Relaxed structures: Im-3m Li(100) on I41md NbAs(001)

1 cell of Li(100) on 1 of NbAs(001), with [010] along [010]; the film is strained by −0.6% and −0.6% in the plane and +1.2% along its normal. The learned potential PET-MAD placed the film on the substrate, for up to three pairs of terminations. DFT then relaxed up to 6 Å on each side of the interface, with the rest of the substrate held and the rest of the film rigid, and the same atoms of each slab alone.

The interface (4 As, 7 Li and 4 Nb atoms), relaxed in r2SCAN+rVV10:
15
Lattice="3.4535 0 0 0 3.4535 0 0 0 34.56" pbc="T T F"
As 1.724 1.72 6.569
Nb 0 3.447 7.493
As 0.001 1.72 9.492
Nb 1.728 3.448 10.465
As 0.002 3.449 12.427
Nb 1.728 1.722 13.395
As 1.729 3.449 15.385
Nb 0.003 1.722 16.227
Li 1.732 3.45 17.895
Li 0.013 1.724 19.249
Li 1.749 3.452 21.059
Li 0.026 1.724 22.746
Li 1.752 0.001 24.449
Li 0.027 1.735 26.15
Li 1.754 0.011 28.019

The slab of I41md NbAs(001) alone (4 As and 4 Nb atoms), relaxed in r2SCAN+rVV10:
8
Lattice="3.4535 0 0 0 3.4535 0 0 0 23.04" pbc="T T F"
As 1.724 1.72 6.808
Nb 0 3.447 7.732
As 0.001 1.72 9.731
Nb 1.728 3.448 10.704
As 0.002 3.448 12.667
Nb 1.728 1.722 13.646
As 1.727 3.448 15.628
Nb 0.001 1.722 16.39

The strained slab of Im-3m Li(100) alone (7 Li atoms), relaxed in r2SCAN+rVV10:
7
Lattice="3.4535 0 0 0 3.4535 0 0 0 24" pbc="T T F"
Li 1.762 0.01 6.747
Li 0.037 1.734 8.607
Li 1.764 0.001 10.297
Li 0.037 1.722 11.98
Li 1.763 0 13.683
Li 0.038 1.734 15.384
Li 1.764 0.009 17.253
